Relaxed structures: C2/m CuAl(001) on Pa-3 PdAs2(100)

3 cells of CuAl(001) on 2 of PdAs2(100), with [130] along [011]; the film is strained by +0.7% and −1.4% in the plane and +0.2% along its normal. The learned potential PET-MAD placed the film on the substrate, for up to three pairs of terminations. DFT then relaxed up to 6 Å on each side of the interface, with the rest of the substrate held and the rest of the film rigid, and the same atoms of each slab alone.

The interface (45 Al, 32 As, 45 Cu and 16 Pd atoms), relaxed in r2SCAN+rVV10:
138
Lattice="6.01 6.01 0 -6.01 6.01 0 0 0 40.32" pbc="T T F"
As -0.776 0.868 6.605
As -2.233 3.872 6.603
As 3.777 3.872 6.603
As -0.776 6.878 6.605
Pd -0.045 3.07 7.355
Pd -2.961 6.071 7.357
Pd 3.049 6.071 7.357
Pd -0.045 9.08 7.355
As 2.318 2.389 7.83
As -5.325 5.396 7.83
As 0.685 5.396 7.83
As 2.318 8.399 7.83
As -0.708 2.295 9.587
As -2.297 5.301 9.59
As 3.713 5.301 9.59
As -0.708 8.305 9.587
Pd 2.995 2.997 10.258
Pd -6 6.003 10.261
Pd 0.01 6.003 10.261
Pd 2.995 9.007 10.258
As 0.71 3.709 10.941
As -3.713 6.715 10.943
As 2.297 6.715 10.943
As 0.71 9.719 10.941
As -2.307 3.7 12.545
As -0.666 0.669 12.581
As -0.69 6.707 12.572
As -2.305 9.69 12.566
Pd -0.004 2.982 13.219
Pd -3.001 5.991 13.24
Pd 3.027 5.984 13.209
Pd 0.011 9.004 13.283
As 0.715 5.264 13.886
As -3.709 8.273 13.907
As 2.325 8.285 13.905
As 0.713 11.301 14.002
As -0.642 2.319 15.623
As -2.29 5.325 15.608
As 3.713 5.305 15.571
As -0.672 8.327 15.633
Pd -2.972 3.02 16.202
Pd -0.024 5.998 16.176
Pd -2.98 9.027 16.155
Pd -0.013 0.032 16.328
As 2.174 6.796 16.664
As 0.759 3.761 17.014
As -3.665 6.744 17.051
As 0.808 9.835 17.052
Cu -1.136 2.474 18.191
Cu -1.288 10.465 18.161
Cu -2.862 4.505 18.374
Cu -1.193 6.514 18.369
Cu 3.262 6.503 18.614
Cu -2.853 8.484 18.577
Al 1.069 6.488 19.518
Al 1.05 2.558 19.612
Al -0.909 4.489 19.745
Al 5.271 6.481 19.688
Al -0.832 8.51 19.736
Al 1.123 10.431 19.654
Al -2.986 6.479 20.043
Al 3.095 4.489 20.073
Al 3.148 8.504 20.063
Cu 0.953 4.514 21.28
Cu -5.058 6.476 21.328
Cu 0.989 8.484 21.282
Cu -0.661 2.502 21.398
Cu -0.683 6.492 21.358
Cu -0.669 10.485 21.375
Al 1.64 2.495 22.647
Cu -2.9 6.496 22.648
Al 1.644 6.495 22.639
Al 4.588 6.489 22.626
Al -1.423 8.487 22.644
Al -4.35 4.484 22.681
Al -1.428 4.495 22.658
Cu 3.115 4.491 22.653
Cu 3.123 8.489 22.666
Cu 0.881 4.499 23.937
Cu -5.13 6.502 23.937
Cu 0.881 8.505 23.937
Cu -0.751 2.477 24.026
Cu -0.751 6.484 24.026
Cu -0.751 10.491 24.026
Al 3.148 4.506 25.246
Al -2.862 6.509 25.246
Al 3.148 8.513 25.246
Al 1.134 2.488 25.479
Al 1.134 6.495 25.479
Al 1.134 10.502 25.479
Al -0.876 4.475 25.709
Al 5.134 6.478 25.709
Al -0.876 8.482 25.709
Cu -2.987 4.5 26.929
Cu 3.023 6.503 26.929
Cu -2.987 8.506 26.929
Cu 1.392 4.483 27.017
Cu -4.618 6.486 27.017
Cu 1.392 8.49 27.017
Al -2.278 2.487 28.264
Al 0.618 2.487 28.314
Cu -0.828 4.489 28.29
Al 3.732 4.491 28.264
Al -2.277 6.494 28.264
Al 0.618 6.494 28.314
Cu 5.182 6.493 28.29
Cu -0.828 8.496 28.29
Al 0.618 10.501 28.314
Cu -3.05 4.49 29.562
Cu 1.342 4.491 29.619
Cu -4.668 6.494 29.619
Cu 2.96 6.493 29.562
Cu -3.05 8.497 29.562
Cu 1.342 8.498 29.619
Al -0.788 4.488 30.814
Al 5.222 6.492 30.814
Al -0.789 8.495 30.814
Al 3.237 4.489 31.073
Al -2.773 6.493 31.073
Al 3.237 8.496 31.073
Al 1.21 2.486 31.315
Al 1.21 6.492 31.315
Al 1.21 10.499 31.315
Cu -0.921 2.486 32.594
Cu -0.921 6.492 32.594
Cu -0.921 10.499 32.594
Cu -2.473 4.49 32.663
Cu 3.537 6.493 32.663
Cu -2.473 8.497 32.663
Al -0.073 0.484 33.668
Al -0.073 4.491 33.668
Al -0.073 8.497 33.668
Cu 1.315 2.489 33.798
Al 2.724 4.491 33.824
Al -3.286 6.494 33.824
Cu 1.315 6.495 33.798
Al 2.724 8.498 33.824
Cu 1.315 10.502 33.798

The strained slab of C2/m CuAl(001) alone (45 Al and 45 Cu atoms), relaxed in r2SCAN+rVV10:
90
Lattice="6.01 6.01 0 -6.01 6.01 0 0 0 28.8" pbc="T T F"
Cu -1.153 2.499 6.67
Cu -2.745 4.503 6.748
Cu -1.153 6.506 6.67
Cu 3.265 6.506 6.748
Cu -2.745 8.509 6.748
Cu -1.153 10.512 6.67
Al 1.109 2.499 7.805
Al 1.109 6.506 7.805
Al 1.109 10.513 7.805
Al -0.711 4.502 7.909
Al 5.299 6.506 7.909
Al -0.711 8.509 7.909
Al 3.027 4.503 8.24
Al -2.983 6.506 8.24
Al 3.027 8.509 8.24
Cu -0.68 2.498 9.597
Cu 0.974 4.503 9.584
Cu -5.036 6.507 9.584
Cu -0.68 6.505 9.597
Cu 0.974 8.51 9.584
Cu -0.68 10.512 9.597
Al 1.682 2.502 10.837
Al -4.328 4.505 10.837
Al 1.682 6.508 10.837
Al -1.399 4.5 10.873
Cu 3.149 4.502 10.892
Cu -2.861 6.506 10.892
Al 4.611 6.503 10.873
Al -1.399 8.507 10.873
Cu 3.149 8.509 10.892
Cu -0.705 2.49 12.249
Cu 0.927 4.511 12.16
Cu -5.083 6.515 12.16
Cu -0.705 6.497 12.249
Cu 0.927 8.518 12.16
Cu -0.704 10.504 12.249
Al 3.194 4.519 13.469
Al -2.816 6.522 13.469
Al 3.194 8.525 13.469
Al 1.181 2.501 13.702
Al 1.181 6.508 13.702
Al 1.181 10.514 13.702
Al -0.829 4.488 13.933
Al 5.181 6.491 13.933
Al -0.829 8.494 13.933
Cu -2.94 4.512 15.153
Cu 1.439 4.496 15.24
Cu -4.571 6.499 15.24
Cu 3.07 6.516 15.153
Cu -2.94 8.519 15.153
Cu 1.439 8.502 15.24
Al -2.231 2.5 16.487
Al 0.664 2.5 16.537
Cu -0.781 4.502 16.513
Al 3.779 4.504 16.487
Al -2.231 6.507 16.487
Al 0.664 6.507 16.537
Cu 5.229 6.505 16.513
Cu -0.781 8.509 16.513
Al 0.664 10.513 16.537
Cu -3.004 4.503 17.785
Cu 1.389 4.503 17.842
Cu -4.621 6.507 17.842
Cu 3.006 6.506 17.785
Cu -3.004 8.509 17.785
Cu 1.389 8.51 17.842
Al -0.742 4.501 19.037
Al 5.268 6.505 19.037
Al -0.742 8.508 19.037
Al 3.283 4.502 19.296
Al -2.727 6.505 19.296
Al 3.283 8.509 19.296
Al 1.256 2.499 19.538
Al 1.256 6.505 19.538
Al 1.256 10.512 19.538
Cu -0.874 2.498 20.817
Cu -0.874 6.505 20.817
Cu -0.874 10.512 20.817
Cu -2.426 4.503 20.886
Cu 3.584 6.506 20.886
Cu -2.426 8.509 20.886
Al -0.026 0.497 21.891
Al -0.026 4.503 21.891
Al -0.026 8.51 21.891
Cu 1.361 2.501 22.021
Al 2.771 4.504 22.047
Al -3.239 6.507 22.047
Cu 1.361 6.508 22.021
Al 2.771 8.51 22.047
Cu 1.362 10.515 22.021

The interface (45 Al, 32 As, 45 Cu and 16 Pd atoms), relaxed in r2SCAN+rVV10:
138
Lattice="6.01 6.01 0 -6.01 6.01 0 0 0 40.32" pbc="T T F"
As -0.776 0.868 6.626
As -2.233 3.872 6.624
As 3.777 3.872 6.624
As -0.776 6.878 6.626
Pd -0.045 3.07 7.377
Pd -2.961 6.071 7.378
Pd 3.049 6.071 7.378
Pd -0.045 9.08 7.377
As 2.318 2.389 7.852
As -5.325 5.396 7.851
As 0.685 5.396 7.851
As 2.318 8.399 7.852
As -0.708 2.295 9.608
As -2.297 5.301 9.611
As 3.713 5.301 9.611
As -0.708 8.305 9.608
Pd 2.995 2.997 10.28
Pd -6 6.003 10.282
Pd 0.01 6.003 10.282
Pd 2.995 9.007 10.28
As 0.71 3.709 10.962
As -3.713 6.715 10.964
As 2.297 6.715 10.964
As 0.71 9.719 10.962
As -0.675 0.694 12.6
As -2.293 3.684 12.579
As 3.704 3.705 12.571
As -0.659 6.688 12.595
Pd -2.973 5.987 13.226
Pd 0.021 2.99 13.294
Pd 3.018 5.998 13.266
Pd 0 9.002 13.254
As -3.682 8.286 13.932
As 2.311 8.29 13.93
As 0.727 11.286 13.93
As 0.727 5.284 13.993
As -2.286 5.298 15.563
As 3.732 5.303 15.621
As -0.681 8.31 15.642
As -0.65 2.306 15.667
Pd -2.97 3.025 16.192
Pd 3.003 3.002 16.24
Pd -0.004 11.989 16.234
Pd -0.023 6.027 16.296
As -3.805 6.755 16.742
As 2.337 6.765 16.978
As 0.736 9.728 17.048
As 0.773 3.828 17.066
Cu -1.362 4.558 18.19
Cu -1.268 8.566 18.227
Cu 4.648 6.613 18.324
Cu 3.164 4.562 18.365
Cu 3.196 8.615 18.635
Cu -2.696 6.564 18.708
Al -0.433 6.569 19.531
Al -0.563 10.615 19.508
Al -0.519 2.576 19.581
Al 2.391 2.579 19.631
Cu 0.907 4.529 19.639
Cu -5.102 6.597 19.61
Cu 0.891 8.633 19.639
Al -3.663 4.601 19.739
Al 2.324 6.566 19.659
Cu -1.309 8.571 20.842
Cu -1.315 4.599 20.855
Cu 4.685 6.6 20.885
Cu 3.06 4.58 20.963
Cu -2.988 6.602 21.11
Cu 3.016 8.584 21.061
Al 0.93 4.572 22.207
Al -5.112 6.593 22.222
Al 0.907 8.598 22.228
Al -1.047 6.593 22.443
Al -1.075 10.597 22.439
Al -1.072 2.588 22.451
Al -3.076 4.597 22.708
Al 2.925 6.585 22.7
Al -3.069 8.589 22.699
Cu 0.802 2.576 23.938
Cu 0.801 6.583 23.938
Cu 0.801 10.59 23.938
Cu -0.829 4.596 24.025
Cu 5.181 6.6 24.025
Cu -0.829 8.603 24.025
Al -1.604 2.585 25.323
Cu -3.05 4.59 25.298
Al 1.511 4.588 25.272
Al 4.406 4.589 25.323
Al -4.499 6.592 25.272
Al -1.604 6.592 25.323
Cu 2.961 6.593 25.298
Cu -3.05 8.597 25.298
Al 1.511 8.595 25.272
Cu 0.738 2.577 26.567
Cu 0.738 6.584 26.567
Cu 0.738 10.591 26.567
Cu -0.894 4.599 26.657
Cu 5.116 6.602 26.657
Cu -0.894 8.605 26.657
Al -3.005 4.574 27.877
Al 3.005 6.577 27.877
Al -3.005 8.58 27.877
Al 0.991 4.588 28.11
Al -5.019 6.591 28.11
Al 0.991 8.595 28.11
Al -1.018 2.601 28.34
Al -1.018 6.608 28.34
Al -1.019 10.615 28.34
Cu 1.257 2.584 29.606
Cu 2.878 4.584 29.56
Cu -3.132 6.588 29.56
Cu 1.257 6.591 29.606
Cu 2.878 8.591 29.56
Cu 1.257 10.598 29.606
Al 0.498 0.58 30.932
Cu -0.949 2.584 30.856
Al -2.404 4.586 30.897
Al 0.498 4.587 30.932
Cu -0.949 6.59 30.856
Al 3.606 6.589 30.897
Al -2.404 8.592 30.897
Al 0.498 8.593 30.932
Cu -0.949 10.597 30.856
Cu 1.229 2.583 32.246
Cu 2.851 4.586 32.192
Cu -3.159 6.59 32.192
Cu 1.229 6.59 32.246
Cu 2.851 8.593 32.192
Cu 1.229 10.597 32.246
Al -0.972 2.586 33.419
Al -0.972 6.592 33.419
Al -0.972 10.599 33.419
Al -2.86 4.587 33.821
Al 0.956 4.587 33.832
Al -5.054 6.59 33.832
Al 3.15 6.59 33.821
Al -2.86 8.593 33.821
Al 0.956 8.594 33.832

The strained slab of C2/m CuAl(001) alone (45 Al and 45 Cu atoms), relaxed in r2SCAN+rVV10:
90
Lattice="6.01 6.01 0 -6.01 6.01 0 0 0 28.8" pbc="T T F"
Cu -1.402 4.588 6.676
Cu 3.232 4.588 6.705
Cu -2.778 6.592 6.705
Cu 4.608 6.591 6.676
Cu -1.402 8.595 6.676
Cu 3.232 8.595 6.705
Al -0.492 2.585 7.736
Al -0.492 6.592 7.736
Al -0.492 10.598 7.736
Al 2.35 2.585 7.777
Al -3.66 4.588 7.777
Al 2.35 6.592 7.777
Cu 0.916 4.588 7.92
Cu -5.094 6.592 7.92
Cu 0.916 8.595 7.92
Cu -1.262 4.589 9.201
Cu 4.748 6.592 9.201
Cu -1.262 8.596 9.201
Cu 3.076 4.588 9.251
Cu -2.934 6.591 9.25
Cu 3.076 8.595 9.251
Al 0.986 4.586 10.46
Al -5.024 6.589 10.46
Al 0.986 8.592 10.46
Al -1.004 2.587 10.652
Al -1.004 6.593 10.653
Al -1.004 10.6 10.652
Al -3.058 4.588 10.904
Al 2.953 6.591 10.904
Al -3.058 8.595 10.904
Cu 0.856 2.576 12.153
Cu -0.775 4.596 12.241
Cu 0.856 6.582 12.153
Cu 5.235 6.599 12.241
Cu -0.775 8.602 12.241
Cu 0.856 10.589 12.153
Al -1.55 2.585 13.538
Cu -2.995 4.59 13.514
Al 1.565 4.588 13.487
Al 4.461 4.588 13.538
Al -4.445 6.591 13.487
Al -1.55 6.591 13.538
Cu 3.015 6.593 13.514
Cu -2.995 8.596 13.514
Al 1.565 8.595 13.487
Cu 0.792 2.577 14.783
Cu 0.792 6.583 14.783
Cu 0.792 10.59 14.783
Cu -0.839 4.598 14.872
Cu 5.171 6.601 14.872
Cu -0.839 8.605 14.872
Al -2.95 4.573 16.092
Al 3.06 6.576 16.092
Al -2.95 8.579 16.092
Al 1.046 4.587 16.325
Al -4.964 6.59 16.325
Al 1.046 8.594 16.325
Al -0.964 2.6 16.555
Al -0.964 6.607 16.555
Al -0.964 10.614 16.555
Cu 1.311 2.584 17.821
Cu 2.933 4.583 17.775
Cu -3.077 6.587 17.775
Cu 1.311 6.59 17.821
Cu 2.933 8.59 17.775
Cu 1.311 10.597 17.821
Al 0.552 0.579 19.147
Cu -0.895 2.583 19.071
Al -2.349 4.585 19.113
Al 0.552 4.586 19.147
Cu -0.895 6.59 19.071
Al 3.661 6.588 19.113
Al -2.349 8.592 19.113
Al 0.552 8.592 19.147
Cu -0.895 10.597 19.071
Cu 2.906 4.586 20.407
Cu -3.104 6.589 20.407
Cu 2.906 8.592 20.407
Cu 1.283 2.583 20.462
Cu 1.283 6.589 20.462
Cu 1.283 10.596 20.462
Al -0.918 2.585 21.635
Al -0.918 6.592 21.635
Al -0.918 10.598 21.635
Al -2.806 4.586 22.037
Al 1.011 4.586 22.047
Al -4.999 6.59 22.047
Al 3.204 6.589 22.037
Al -2.806 8.592 22.037
Al 1.011 8.593 22.047

The interface (45 Al, 32 As, 45 Cu and 16 Pd atoms), relaxed in r2SCAN+rVV10:
138
Lattice="6.01 6.01 0 -6.01 6.01 0 0 0 40.96" pbc="T T F"
As -0.776 0.868 6.694
As -2.233 3.872 6.692
As 3.777 3.872 6.692
As -0.776 6.878 6.694
Pd -0.045 3.07 7.445
Pd -2.961 6.071 7.446
Pd 3.049 6.071 7.446
Pd -0.045 9.08 7.445
As 2.318 2.389 7.92
As -5.325 5.396 7.92
As 0.685 5.396 7.92
As 2.318 8.399 7.92
As -0.708 2.295 9.676
As -2.297 5.301 9.679
As 3.713 5.301 9.679
As -0.708 8.305 9.676
Pd 2.995 2.997 10.348
Pd 2.995 9.007 10.348
Pd -6 6.003 10.35
Pd 0.01 6.003 10.35
As 0.71 3.709 11.03
As -3.713 6.715 11.032
As 2.297 6.715 11.032
As 0.71 9.719 11.03
As 5.331 6.682 12.642
As -2.306 3.681 12.652
As -0.69 6.698 12.652
As -2.315 9.685 12.664
Pd -0.005 2.969 13.33
Pd -2.996 5.976 13.317
Pd 3.026 5.988 13.325
Pd 0.004 8.991 13.336
As 0.715 5.268 13.978
As -3.705 8.25 14.017
As 2.327 8.291 14.037
As 0.712 11.281 13.998
As -0.684 2.279 15.735
As -2.318 5.306 15.693
As 3.74 5.324 15.655
As -0.708 8.319 15.674
Pd -5.981 6.022 16.346
Pd -0.045 6.04 16.288
Pd -2.97 9.043 16.32
Pd -2.939 3.022 16.417
As 0.782 3.818 16.858
As 2.259 6.768 16.895
As 0.758 9.766 17.011
As -3.692 6.782 17.14
Al -1.562 2.685 18.736
Al -1.412 6.007 18.676
Al -5.669 5.964 18.826
Al 2.453 2.876 18.899
Cu -3.412 4.27 18.941
Cu -1.568 10.297 19.009
Cu 0.349 4.303 19.112
Al 2.446 5.765 19.083
Al 0.45 8.814 19.251
Cu -3.549 6.5 20.025
Cu 4.463 6.514 20.238
Cu 0.444 2.119 20.262
Cu 0.455 6.493 20.323
Cu -1.588 8.118 20.294
Cu 2.502 8.126 20.345
Al -3.558 4.242 21.452
Al -1.515 10.235 21.5
Al 0.471 4.2 21.554
Al -1.592 6.202 21.699
Al -5.515 6.25 21.726
Al 2.485 6.272 21.829
Al -1.535 2.256 22.009
Al -3.534 8.221 21.964
Al 0.44 8.239 22.072
Cu 2.472 4.327 23.221
Cu -1.543 4.36 23.231
Cu 0.479 10.377 23.224
Cu -3.541 5.981 23.312
Cu 0.459 5.985 23.294
Cu 4.489 5.978 23.303
Al 0.47 0.749 24.62
Cu -1.535 2.194 24.595
Al -3.537 3.644 24.569
Al 0.47 3.644 24.569
Al -1.534 6.759 24.62
Al 2.473 6.759 24.62
Cu -3.538 8.204 24.595
Cu 0.468 8.204 24.595
Al -1.533 9.654 24.569
Cu -1.526 4.417 25.864
Cu 2.481 4.417 25.864
Cu 0.478 10.427 25.864
Cu -3.547 6.048 25.954
Cu 0.46 6.048 25.954
Cu 4.466 6.049 25.954
Al -1.518 2.15 27.174
Al -3.522 8.16 27.174
Al 0.485 8.16 27.174
Al -3.536 4.163 27.407
Al 0.471 4.163 27.407
Al -1.533 10.174 27.407
Al -5.556 6.173 27.637
Al -1.549 6.173 27.637
Al 2.457 6.173 27.637
Cu 0.479 2.274 28.857
Cu -1.541 3.905 28.945
Cu 2.465 3.905 28.945
Cu -1.525 8.284 28.857
Cu 2.482 8.284 28.857
Cu 0.462 9.915 28.945
Al -1.531 1.55 30.186
Al -3.538 4.683 30.246
Al 0.469 4.683 30.246
Al 4.475 4.683 30.246
Cu -5.54 6.122 30.2
Cu -1.534 6.122 30.2
Cu 2.473 6.122 30.2
Al -3.534 7.56 30.186
Al 0.473 7.56 30.186
Cu 0.47 2.308 31.462
Cu -1.533 3.931 31.484
Cu 2.474 3.931 31.484
Cu -1.534 8.318 31.462
Cu 2.473 8.318 31.462
Cu 0.471 9.941 31.484
Al -5.541 6.008 32.78
Al -1.534 6.008 32.78
Al 2.473 6.008 32.78
Al -1.533 2.225 33.119
Al -3.536 8.235 33.119
Al 0.47 8.235 33.119
Al -3.537 4.083 33.225
Al 0.47 4.083 33.225
Al -1.533 10.093 33.225
Cu -3.537 6.213 34.288
Cu 0.47 6.213 34.288
Cu 4.476 6.213 34.288
Cu 0.469 1.827 34.358
Cu -1.534 7.837 34.358
Cu 2.472 7.837 34.358

The strained slab of C2/m CuAl(001) alone (45 Al and 45 Cu atoms), relaxed in r2SCAN+rVV10:
90
Lattice="6.01 6.01 0 -6.01 6.01 0 0 0 28.8" pbc="T T F"
Cu -3.525 4.297 6.714
Cu 0.482 4.297 6.714
Al -5.528 5.711 6.674
Al -1.521 5.711 6.674
Al 2.485 5.711 6.674
Cu -1.521 10.307 6.714
Al -1.521 2.903 6.831
Al 2.485 2.903 6.831
Al 0.482 8.913 6.831
Cu -3.525 6.505 7.827
Cu 0.482 6.504 7.827
Cu 4.489 6.504 7.827
Cu 0.482 2.078 7.915
Cu -1.521 8.088 7.915
Cu 2.485 8.088 7.915
Al -3.525 4.196 9.198
Al 0.482 4.196 9.198
Al -1.522 10.206 9.198
Al -5.528 6.207 9.432
Al -1.521 6.207 9.432
Al 2.486 6.208 9.432
Al -1.521 2.188 9.711
Al -3.525 8.198 9.711
Al 0.482 8.198 9.711
Cu -1.521 4.317 10.928
Cu 2.486 4.317 10.928
Cu 0.482 10.327 10.928
Cu -3.524 5.952 10.99
Cu 0.482 5.952 10.99
Cu 4.489 5.952 10.99
Al 0.482 0.718 12.311
Cu -1.522 2.163 12.287
Al -3.524 3.613 12.261
Al 0.483 3.613 12.261
Al -1.521 6.728 12.311
Al 2.486 6.728 12.311
Cu -3.526 8.174 12.287
Cu 0.481 8.174 12.287
Al -1.521 9.623 12.261
Cu -1.513 4.386 13.556
Cu 2.494 4.386 13.556
Cu -3.534 6.018 13.646
Cu 0.472 6.018 13.646
Cu 4.479 6.018 13.646
Cu 0.49 10.396 13.556
Al -1.506 2.119 14.865
Al -3.509 8.129 14.865
Al 0.498 8.129 14.865
Al -3.524 4.133 15.098
Al 0.483 4.133 15.098
Al -1.52 10.143 15.098
Al -5.543 6.143 15.329
Al -1.537 6.143 15.329
Al 2.47 6.143 15.329
Cu 0.491 2.244 16.549
Cu -1.512 8.254 16.549
Cu 2.495 8.254 16.549
Cu -1.529 3.875 16.636
Cu 2.478 3.874 16.636
Cu 0.475 9.884 16.636
Al -1.518 1.519 17.878
Al -3.525 4.652 17.937
Al 0.481 4.652 17.937
Al 4.488 4.652 17.937
Cu -5.528 6.091 17.891
Cu -1.521 6.091 17.891
Cu 2.486 6.091 17.891
Al -3.521 7.529 17.878
Al 0.485 7.529 17.878
Cu 0.482 2.277 19.153
Cu -1.52 3.9 19.176
Cu 2.487 3.9 19.176
Cu -1.521 8.287 19.153
Cu 2.486 8.287 19.153
Cu 0.483 9.911 19.176
Al -5.528 5.978 20.471
Al -1.521 5.978 20.471
Al 2.485 5.978 20.471
Al -1.52 2.195 20.81
Al -3.524 8.204 20.81
Al 0.483 8.204 20.81
Al -3.524 4.052 20.916
Al 0.482 4.052 20.916
Al -1.521 10.062 20.916
Cu 0.482 1.797 22.049
Cu -3.524 6.182 21.98
Cu 0.482 6.182 21.98
Cu 4.489 6.182 21.98
Cu -1.522 7.807 22.049
Cu 2.485 7.807 22.049
